Relaxed surfaces of Ir3B3Ru2 (P63/mmc)

Miller indices refer to the conventional cell with roughly a = 2.8 Å, c = 26.1 Å. A slab's termination, or an adsorbate's site, needn't be the most stable one. Unless it was free, the lattice is the bulk crystal's, which may come from another functional.

A (0001) slab (6 B, 6 Ir and 4 Ru atoms, net moment 0.4 μB), relaxed in r2SCAN with the first 10 atoms held:
16
Lattice="2.8286 0 0 -1.4143 2.4497 0 0 0 38.186" pbc="T T F"
B 0 0 11.461
Ru 0 1.633 12.883
B 0 0 14.35
Ir 0 1.633 15.712
Ir 0 0 17.966
Ir 1.414 0.817 20.22
B 0 0 21.582
Ru 1.414 0.817 23.05
B 0 0 24.471
Ru 1.414 0.817 25.892
Ir 0 1.633 7.211
B 0 0 8.53
Ru 0 1.633 10.043
B 0 0 27.368
Ir 1.414 0.817 28.726
Ir 0 0 30.942

A (10-10) slab (30 B, 30 Ir and 20 Ru atoms), relaxed in r2SCAN:
80
Lattice="2.8286 0 0 0 26.0199 0 0 0 25.8517" pbc="T T F"
Ru 0 18.065 7.276
Ru 0 20.965 7.276
Ir 0 15.124 7.433
Ir 0 23.905 7.433
B 1.414 16.598 7.89
B 1.414 19.515 7.931
B 1.414 22.432 7.891
B 1.414 3.596 8.026
B 1.414 6.505 8.05
B 1.414 9.414 8.025
Ir 1.414 0.016 8.292
Ir 1.414 12.993 8.293
Ir 0 2.303 8.714
Ru 0 5.095 8.693
Ru 0 7.915 8.693
Ir 0 10.707 8.712
Ir 1.414 15.279 9.745
Ru 1.414 18.096 9.663
Ru 1.414 20.933 9.663
Ir 1.414 23.75 9.745
B 0 3.593 10.396
B 0 6.505 10.371
B 0 9.417 10.395
B 0 16.661 10.492
B 0 19.515 10.482
B 0 22.369 10.493
Ir 0 0.032 10.562
Ir 0 12.978 10.562
Ru 1.414 5.082 11.212
Ru 1.414 7.928 11.211
Ir 1.414 2.271 11.307
Ir 1.414 10.739 11.306
Ir 0 15.276 12.118
Ru 0 18.106 12.145
Ru 0 20.923 12.145
Ir 0 23.754 12.118
Ir 1.414 0 12.926
B 1.414 3.644 12.896
B 1.414 6.505 12.852
B 1.414 9.367 12.896
Ir 1.414 13.01 12.926
B 1.414 16.653 12.956
B 1.414 19.514 12.999
B 1.414 22.376 12.956
Ir 0 2.266 13.733
Ru 0 5.097 13.707
Ru 0 7.913 13.707
Ir 0 10.744 13.734
Ir 1.414 15.281 14.546
Ir 1.414 23.749 14.545
Ru 1.414 18.091 14.64
Ru 1.414 20.938 14.64
Ir 0 13.042 15.29
Ir 0 25.988 15.29
B 0 3.651 15.359
B 0 6.505 15.37
B 0 9.359 15.359
B 0 16.603 15.457
B 0 19.515 15.481
B 0 22.427 15.456
Ir 1.414 2.27 16.107
Ir 1.414 10.741 16.107
Ru 1.414 5.086 16.189
Ru 1.414 7.924 16.189
Ir 0 15.313 17.14
Ir 0 23.717 17.138
Ru 0 18.105 17.159
Ru 0 20.925 17.159
Ir 1.414 13.027 17.559
Ir 1.414 26.004 17.56
B 1.414 16.606 17.827
B 1.414 19.515 17.802
B 1.414 22.424 17.826
B 1.414 6.505 17.921
B 1.414 3.588 17.961
B 1.414 9.422 17.962
Ir 0 2.114 18.419
Ir 0 10.896 18.419
Ru 0 5.055 18.576
Ru 0 7.955 18.576

A (10-11) slab (30 B, 30 Ir and 20 Ru atoms, net moment 2.3 μB), relaxed in r2SCAN with the first 26 atoms held:
80
Lattice="2.8286 0 0 1.4143 26.1349 0 0 0 26.2755" pbc="T T F"
Ir 2.829 10.403 11.131
B 1.414 19.199 11.139
B 1.414 22.076 11.41
Ir 1.414 25.676 11.749
B 2.829 3.141 12.088
B 2.829 6.017 12.359
Ir 1.414 14.814 12.367
B 2.829 8.894 12.629
Ru 1.414 17.631 12.632
Ir 1.414 1.708 12.773
Ru 1.414 20.461 12.898
Ru 1.414 4.525 13.038
Ir 2.829 12.493 12.968
Ir 1.414 23.279 13.164
Ru 1.414 7.356 13.305
B 2.829 16.093 13.307
Ir 1.414 10.173 13.57
B 2.829 18.97 13.578
B 2.829 21.846 13.849
Ir 2.829 25.446 14.188
B 1.414 2.911 14.527
B 1.414 5.788 14.797
Ir 2.829 14.584 14.805
B 1.414 8.664 15.068
Ru 2.829 17.402 15.071
Ir 2.829 1.479 15.212
B 2.829 3.436 7.362
B 2.829 6.441 7.552
Ir 1.414 15.113 7.685
B 2.829 9.349 7.766
Ru 1.414 18.066 7.798
Ir 1.414 2.137 8.005
Ru 1.414 4.974 8.04
Ru 1.414 20.962 8.087
Ru 1.414 7.796 8.303
Ir 2.829 12.903 8.344
B 2.829 16.543 8.266
Ir 1.414 23.87 8.46
Ir 1.414 10.578 8.559
B 2.829 19.448 8.588
B 2.829 22.364 8.859
Ir 2.829 25.941 9.418
B 1.414 3.378 9.641
B 1.414 6.246 9.845
Ir 2.829 15.047 9.995
B 1.414 9.144 10.128
Ru 2.829 17.865 10.174
Ir 2.829 1.925 10.393
Ru 2.829 20.696 10.446
Ru 2.829 4.758 10.568
Ir 1.414 12.685 10.603
Ru 2.829 7.594 10.821
Ir 2.829 23.508 10.793
B 1.414 16.352 10.862
Ir 1.414 12.308 15.341
Ru 2.829 20.232 15.378
Ru 2.829 4.292 15.493
Ir 2.829 23.03 15.563
Ru 2.829 7.133 15.757
B 1.414 15.851 15.786
Ir 2.829 9.951 15.948
B 1.414 18.738 16.059
B 1.414 21.636 16.36
Ir 1.414 25.189 16.492
B 2.829 2.62 17.127
B 2.829 5.546 17.341
Ir 1.414 14.399 17.352
Ir 1.414 1.142 17.566
Ir 2.829 12.085 17.602
Ru 1.414 17.176 17.598
B 2.829 8.445 17.676
Ru 1.414 4.037 17.847
Ru 1.414 19.975 17.884
Ru 1.414 6.923 18.128
B 2.829 15.629 18.148
Ir 1.414 22.732 18.193
Ir 1.414 9.871 18.252
B 2.829 18.512 18.375
B 2.829 21.376 18.743
Ir 2.829 24.938 18.691

A (10-12) slab (30 B, 30 Ir and 20 Ru atoms, net moment 2.3 μB), relaxed in r2SCAN:
80
Lattice="2.8286 0 0 0 26.4771 0 0 0 27.526" pbc="T T F"
B 0 3.344 7.419
B 0 6.314 7.863
Ir 1.414 2.002 7.967
Ru 1.414 4.819 8.233
B 0 9.193 8.334
Ru 1.414 7.6 8.731
Ir 1.414 14.923 8.709
Ru 1.414 17.855 9.052
Ir 1.414 10.343 9.236
Ir 0 12.667 9.191
Ir 1.414 26.07 9.256
B 0 16.3 9.392
Ru 1.414 20.729 9.553
B 1.414 3.092 9.708
B 0 19.179 9.931
B 1.414 5.917 10.128
Ir 1.414 23.614 10.168
Ir 0 1.601 10.341
B 0 22.083 10.396
Ru 0 4.383 10.745
B 1.414 8.776 10.669
Ir 0 14.669 11.005
Ru 0 7.174 11.216
Ir 1.414 12.256 11.424
Ru 0 17.463 11.399
Ir 0 25.578 11.457
Ir 0 9.924 11.791
Ru 0 20.265 11.881
B 1.414 15.9 11.975
B 0 2.67 12.168
B 1.414 18.718 12.445
Ir 0 23.036 12.445
B 0 5.494 12.603
Ir 1.414 1.167 12.731
B 1.414 21.533 12.937
B 0 8.295 13.122
Ru 1.414 3.953 13.204
Ir 1.414 14.251 13.343
Ru 1.414 6.724 13.679
Ir 0 11.879 13.763
Ru 1.414 17.033 13.847
Ir 1.414 25.117 13.763
Ir 1.414 9.507 14.183
Ru 1.414 19.804 14.322
B 0 15.462 14.404
B 1.414 2.224 14.589
Ir 1.414 22.59 14.796
B 0 18.264 14.923
Ir 0 0.722 15.081
B 1.414 5.039 15.081
B 0 21.087 15.358
Ru 0 3.493 15.645
B 1.414 7.857 15.551
Ir 0 13.833 15.735
Ru 0 6.295 16.127
Ir 1.414 11.502 16.102
Ir 0 24.657 16.069
Ru 0 16.583 16.31
Ir 0 9.089 16.521
Ru 0 19.375 16.781
B 1.414 14.981 16.857
B 0 1.674 17.13
Ir 0 22.157 17.185
Ir 1.414 0.143 17.358
B 1.414 17.84 17.398
B 0 4.579 17.595
B 1.414 20.665 17.818
Ru 1.414 3.028 17.973
B 0 7.457 18.134
Ir 0 11.09 18.335
Ir 1.414 13.414 18.29
Ir 1.414 24.165 18.27
Ru 1.414 5.902 18.474
Ir 1.414 8.834 18.817
Ru 1.414 16.157 18.795
B 0 14.565 19.193
Ru 1.414 18.939 19.294
Ir 1.414 21.755 19.559
B 0 17.443 19.663
B 0 20.413 20.107
